Relaxed structures from a DFT study of CH2CH(O)CHCH adsorbed on Ir(111)

They can include metastable forms and reference structures, such as a clean host or a free molecule. Learned potentials proposed many of the starting structures, and made any amorphous part.

A slab (C4H5Ir96O), relaxed in rev-vdW-DF2 with the first 64 atoms held:
106
Lattice="10.9144 0 0 -5.4572 9.4522 0 0 0 27.5" pbc="T T F"
Ir 1.364 0.788 6
Ir 4.093 0.788 6
Ir 6.822 0.788 6
Ir 9.55 0.788 6
Ir 0 3.151 6
Ir 2.729 3.151 6
Ir 5.457 3.151 6
Ir 8.186 3.151 6
Ir -1.364 5.514 6
Ir 1.364 5.514 6
Ir 4.093 5.514 6
Ir 6.822 5.514 6
Ir -2.729 7.877 6
Ir 0 7.877 6
Ir 2.729 7.877 6
Ir 5.457 7.877 6
Ir 0 0 8.228
Ir 2.729 0 8.228
Ir 5.457 0 8.228
Ir 8.186 0 8.228
Ir -1.364 2.363 8.228
Ir 1.364 2.363 8.228
Ir 4.093 2.363 8.228
Ir 6.822 2.363 8.228
Ir -2.729 4.726 8.228
Ir 0 4.726 8.228
Ir 2.729 4.726 8.228
Ir 5.457 4.726 8.228
Ir -4.093 7.089 8.228
Ir -1.364 7.089 8.228
Ir 1.364 7.089 8.228
Ir 4.093 7.089 8.228
Ir 0 1.575 10.456
Ir 2.729 1.575 10.456
Ir 5.457 1.575 10.456
Ir 8.186 1.575 10.456
Ir -1.364 3.938 10.456
Ir 1.364 3.938 10.456
Ir 4.093 3.938 10.456
Ir 6.822 3.938 10.456
Ir -2.729 6.301 10.456
Ir 0 6.301 10.456
Ir 2.729 6.301 10.456
Ir 5.457 6.301 10.456
Ir -4.093 8.665 10.456
Ir -1.364 8.665 10.456
Ir 1.364 8.665 10.456
Ir 4.093 8.665 10.456
Ir 1.364 0.788 12.684
Ir 4.093 0.788 12.684
Ir 6.822 0.788 12.684
Ir 9.55 0.788 12.684
Ir 0 3.151 12.684
Ir 2.729 3.151 12.684
Ir 5.457 3.151 12.684
Ir 8.186 3.151 12.684
Ir -1.364 5.514 12.684
Ir 1.364 5.514 12.684
Ir 4.093 5.514 12.684
Ir 6.822 5.514 12.684
Ir -2.729 7.877 12.684
Ir 0 7.877 12.684
Ir 2.729 7.877 12.684
Ir 5.457 7.877 12.684
Ir 5.478 0.019 14.94
Ir 1.367 2.366 14.887
Ir 4.125 2.354 14.917
Ir 6.833 2.358 14.95
Ir 9.538 2.357 14.912
Ir -0.007 4.729 14.897
Ir 2.739 4.729 14.891
Ir 5.477 4.713 14.914
Ir 8.183 4.71 14.911
Ir -4.085 7.079 14.89
Ir -1.356 7.086 14.892
Ir 1.372 7.106 14.905
Ir 4.098 7.095 14.908
Ir 2.724 9.45 14.891
Ir 5.455 9.446 14.898
Ir -2.72 9.451 14.898
Ir 0.043 1.581 17.071
Ir 2.707 1.576 17.067
Ir 5.396 1.569 17.129
Ir -1.331 3.947 17.073
Ir 1.37 3.944 17.072
Ir 4.068 3.966 17.065
Ir -2.719 6.299 17.077
Ir 0.013 6.309 17.079
Ir 2.735 6.284 17.073
Ir 5.474 6.303 17.076
Ir -1.376 8.637 17.078
Ir 4.153 8.639 17.091
Ir -4.066 8.658 17.078
Ir 8.258 1.585 17.166
Ir 6.834 3.954 17.199
Ir 1.351 8.64 17.194
C 7.884 0.047 18.693
O 5.422 1.636 19.094
H 3.254 8.865 19.122
C 7.84 1.374 19.262
C 6.77 3.648 19.297
C 6.594 2.163 19.651
H 7.701 4.04 19.738
H 5.92 4.219 19.699
H 8.698 1.63 19.9
H 6.471 2.071 20.755

A slab (C4H5Ir96O), relaxed in rev-vdW-DF2 with the first 64 atoms held:
106
Lattice="10.9144 0 0 -5.4572 9.4522 0 0 0 27.5" pbc="T T F"
Ir 1.364 0.788 6
Ir 4.093 0.788 6
Ir 6.822 0.788 6
Ir 9.55 0.788 6
Ir 0 3.151 6
Ir 2.729 3.151 6
Ir 5.457 3.151 6
Ir 8.186 3.151 6
Ir -1.364 5.514 6
Ir 1.364 5.514 6
Ir 4.093 5.514 6
Ir 6.822 5.514 6
Ir -2.729 7.877 6
Ir 0 7.877 6
Ir 2.729 7.877 6
Ir 5.457 7.877 6
Ir 0 0 8.228
Ir 2.729 0 8.228
Ir 5.457 0 8.228
Ir 8.186 0 8.228
Ir -1.364 2.363 8.228
Ir 1.364 2.363 8.228
Ir 4.093 2.363 8.228
Ir 6.822 2.363 8.228
Ir -2.729 4.726 8.228
Ir 0 4.726 8.228
Ir 2.729 4.726 8.228
Ir 5.457 4.726 8.228
Ir -4.093 7.089 8.228
Ir -1.364 7.089 8.228
Ir 1.364 7.089 8.228
Ir 4.093 7.089 8.228
Ir 0 1.575 10.456
Ir 2.729 1.575 10.456
Ir 5.457 1.575 10.456
Ir 8.186 1.575 10.456
Ir -1.364 3.938 10.456
Ir 1.364 3.938 10.456
Ir 4.093 3.938 10.456
Ir 6.822 3.938 10.456
Ir -2.729 6.301 10.456
Ir 0 6.301 10.456
Ir 2.729 6.301 10.456
Ir 5.457 6.301 10.456
Ir -4.093 8.665 10.456
Ir -1.364 8.665 10.456
Ir 1.364 8.665 10.456
Ir 4.093 8.665 10.456
Ir 1.364 0.788 12.684
Ir 4.093 0.788 12.684
Ir 6.822 0.788 12.684
Ir 9.55 0.788 12.684
Ir 0 3.151 12.684
Ir 2.729 3.151 12.684
Ir 5.457 3.151 12.684
Ir 8.186 3.151 12.684
Ir -1.364 5.514 12.684
Ir 1.364 5.514 12.684
Ir 4.093 5.514 12.684
Ir 6.822 5.514 12.684
Ir -2.729 7.877 12.684
Ir 0 7.877 12.684
Ir 2.729 7.877 12.684
Ir 5.457 7.877 12.684
Ir 2.73 0.007 14.899
Ir 5.475 0.005 14.917
Ir 1.357 2.349 14.912
Ir -1.343 2.363 14.908
Ir 4.096 2.354 14.9
Ir 6.819 2.354 14.9
Ir -2.725 4.721 14.895
Ir 0.009 4.721 14.895
Ir 2.732 4.718 14.905
Ir 5.455 4.719 14.894
Ir -4.095 7.094 14.897
Ir -1.355 7.092 14.897
Ir 1.373 7.089 14.885
Ir 4.093 7.101 14.914
Ir 2.74 9.443 14.928
Ir 10.902 0.003 14.954
Ir 8.2 1.644 17.047
Ir 2.74 1.567 17.085
Ir 1.369 3.933 17.082
Ir 4.11 3.918 17.078
Ir -1.351 3.974 17.071
Ir 6.812 3.968 17.07
Ir -2.721 6.296 17.082
Ir 0.015 6.305 17.073
Ir 2.72 6.281 17.067
Ir 5.466 6.282 17.073
Ir -4.056 8.646 17.08
Ir -1.397 8.647 17.083
Ir 4.099 8.642 17.135
Ir -0.008 1.585 17.217
Ir 5.488 1.55 17.229
Ir 1.326 8.655 17.178
C 6.64 0.514 18.769
C 7.901 1.25 19.076
O 3.93 8.728 19.091
C -0.478 1.442 19.302
H 5.952 0.217 19.579
C 9.199 0.571 19.599
H 7.726 2.171 19.66
H -0.625 2.461 19.696
H 0.404 0.994 19.784
H 9.104 0.446 20.703

A slab (C4H5Ir96O), relaxed in rev-vdW-DF2 with the first 64 atoms held:
106
Lattice="10.9144 0 0 -5.4572 9.4522 0 0 0 27.5" pbc="T T F"
Ir 1.364 0.788 6
Ir 4.093 0.788 6
Ir 6.822 0.788 6
Ir 9.55 0.788 6
Ir 0 3.151 6
Ir 2.729 3.151 6
Ir 5.457 3.151 6
Ir 8.186 3.151 6
Ir -1.364 5.514 6
Ir 1.364 5.514 6
Ir 4.093 5.514 6
Ir 6.822 5.514 6
Ir -2.729 7.877 6
Ir 0 7.877 6
Ir 2.729 7.877 6
Ir 5.457 7.877 6
Ir 0 0 8.228
Ir 2.729 0 8.228
Ir 5.457 0 8.228
Ir 8.186 0 8.228
Ir -1.364 2.363 8.228
Ir 1.364 2.363 8.228
Ir 4.093 2.363 8.228
Ir 6.822 2.363 8.228
Ir -2.729 4.726 8.228
Ir 0 4.726 8.228
Ir 2.729 4.726 8.228
Ir 5.457 4.726 8.228
Ir -4.093 7.089 8.228
Ir -1.364 7.089 8.228
Ir 1.364 7.089 8.228
Ir 4.093 7.089 8.228
Ir 0 1.575 10.456
Ir 2.729 1.575 10.456
Ir 5.457 1.575 10.456
Ir 8.186 1.575 10.456
Ir -1.364 3.938 10.456
Ir 1.364 3.938 10.456
Ir 4.093 3.938 10.456
Ir 6.822 3.938 10.456
Ir -2.729 6.301 10.456
Ir 0 6.301 10.456
Ir 2.729 6.301 10.456
Ir 5.457 6.301 10.456
Ir -4.093 8.665 10.456
Ir -1.364 8.665 10.456
Ir 1.364 8.665 10.456
Ir 4.093 8.665 10.456
Ir 1.364 0.788 12.684
Ir 4.093 0.788 12.684
Ir 6.822 0.788 12.684
Ir 9.55 0.788 12.684
Ir 0 3.151 12.684
Ir 2.729 3.151 12.684
Ir 5.457 3.151 12.684
Ir 8.186 3.151 12.684
Ir -1.364 5.514 12.684
Ir 1.364 5.514 12.684
Ir 4.093 5.514 12.684
Ir 6.822 5.514 12.684
Ir -2.729 7.877 12.684
Ir 0 7.877 12.684
Ir 2.729 7.877 12.684
Ir 5.457 7.877 12.684
Ir 8.184 0.003 14.902
Ir 1.37 2.35 14.896
Ir 4.101 2.352 14.896
Ir 6.824 2.375 14.907
Ir 9.548 2.358 14.893
Ir 0.002 4.727 14.894
Ir 2.737 4.722 14.894
Ir 5.475 4.72 14.898
Ir 8.188 4.718 14.894
Ir -4.08 7.099 14.91
Ir -1.357 7.096 14.921
Ir 1.365 7.096 14.892
Ir 4.12 7.079 14.922
Ir -5.441 9.439 14.918
Ir -0.01 9.449 14.911
Ir -2.728 9.431 14.953
Ir 0.003 1.575 17.078
Ir 2.737 1.596 17.079
Ir 5.47 1.594 17.081
Ir 8.184 1.587 17.081
Ir -1.312 3.896 17.07
Ir 1.377 3.93 17.077
Ir 4.064 3.908 17.08
Ir -2.651 6.278 17.078
Ir 0.045 6.282 17.068
Ir 2.722 6.299 17.073
Ir 5.378 6.304 17.116
Ir 1.37 8.666 17.078
Ir 4.062 8.68 17.073
Ir 6.831 3.928 17.246
Ir -1.343 8.648 17.215
Ir -4.093 8.668 17.155
C 6.884 5.507 18.563
H 5.843 5.99 18.902
O -4.063 8.395 19.125
C -2.91 6.215 19.169
C -1.643 8.392 19.313
C -2.97 7.682 19.649
H -2.155 5.609 19.685
H -0.79 7.828 19.724
H -1.655 9.398 19.76
H -3.111 7.688 20.754

A slab (C4H5Ir96O), relaxed in rev-vdW-DF2 with the first 64 atoms held:
106
Lattice="10.9144 0 0 -5.4572 9.4522 0 0 0 27.5" pbc="T T F"
Ir 1.364 0.788 6
Ir 4.093 0.788 6
Ir 6.822 0.788 6
Ir 9.55 0.788 6
Ir 0 3.151 6
Ir 2.729 3.151 6
Ir 5.457 3.151 6
Ir 8.186 3.151 6
Ir -1.364 5.514 6
Ir 1.364 5.514 6
Ir 4.093 5.514 6
Ir 6.822 5.514 6
Ir -2.729 7.877 6
Ir 0 7.877 6
Ir 2.729 7.877 6
Ir 5.457 7.877 6
Ir 0 0 8.228
Ir 2.729 0 8.228
Ir 5.457 0 8.228
Ir 8.186 0 8.228
Ir -1.364 2.363 8.228
Ir 1.364 2.363 8.228
Ir 4.093 2.363 8.228
Ir 6.822 2.363 8.228
Ir -2.729 4.726 8.228
Ir 0 4.726 8.228
Ir 2.729 4.726 8.228
Ir 5.457 4.726 8.228
Ir -4.093 7.089 8.228
Ir -1.364 7.089 8.228
Ir 1.364 7.089 8.228
Ir 4.093 7.089 8.228
Ir 0 1.575 10.456
Ir 2.729 1.575 10.456
Ir 5.457 1.575 10.456
Ir 8.186 1.575 10.456
Ir -1.364 3.938 10.456
Ir 1.364 3.938 10.456
Ir 4.093 3.938 10.456
Ir 6.822 3.938 10.456
Ir -2.729 6.301 10.456
Ir 0 6.301 10.456
Ir 2.729 6.301 10.456
Ir 5.457 6.301 10.456
Ir -4.093 8.665 10.456
Ir -1.364 8.665 10.456
Ir 1.364 8.665 10.456
Ir 4.093 8.665 10.456
Ir 1.364 0.788 12.684
Ir 4.093 0.788 12.684
Ir 6.822 0.788 12.684
Ir 9.55 0.788 12.684
Ir 0 3.151 12.684
Ir 2.729 3.151 12.684
Ir 5.457 3.151 12.684
Ir 8.186 3.151 12.684
Ir -1.364 5.514 12.684
Ir 1.364 5.514 12.684
Ir 4.093 5.514 12.684
Ir 6.822 5.514 12.684
Ir -2.729 7.877 12.684
Ir 0 7.877 12.684
Ir 2.729 7.877 12.684
Ir 5.457 7.877 12.684
Ir 0.002 0.031 14.934
Ir 2.734 0.005 14.902
Ir 5.465 0.012 14.907
Ir 1.335 2.345 14.947
Ir -1.365 2.376 14.92
Ir 4.103 2.358 14.91
Ir 6.818 2.367 14.894
Ir -0.008 4.713 14.906
Ir 2.728 4.707 14.894
Ir 5.47 4.709 14.906
Ir 8.185 4.714 14.921
Ir -4.091 7.085 14.9
Ir -1.364 7.089 14.9
Ir 1.365 7.083 14.893
Ir 4.102 7.086 14.895
Ir 2.735 9.442 14.874
Ir 8.199 1.507 17.021
Ir 2.758 1.565 17.093
Ir 1.393 3.948 17.075
Ir 4.079 3.946 17.075
Ir -1.348 3.992 17.144
Ir -2.73 6.322 17.078
Ir 0.015 6.311 17.068
Ir 2.731 6.289 17.081
Ir 5.469 6.29 17.08
Ir 1.375 8.628 17.063
Ir 4.098 8.614 17.061
Ir -4.073 8.652 17.082
Ir -1.349 8.68 17.088
Ir -0.015 1.573 17.22
Ir 5.492 1.584 17.23
Ir 6.822 3.94 17.191
C 6.709 2.607 18.767
C 7.94 1.809 19.064
O -0.509 1.597 19.159
C -1.415 3.837 19.245
H 7.707 0.871 19.595
C 9.29 2.379 19.596
H 6.02 2.898 19.579
H -2.222 4.466 19.65
H -0.454 4.184 19.652
H 9.3 2.257 20.703
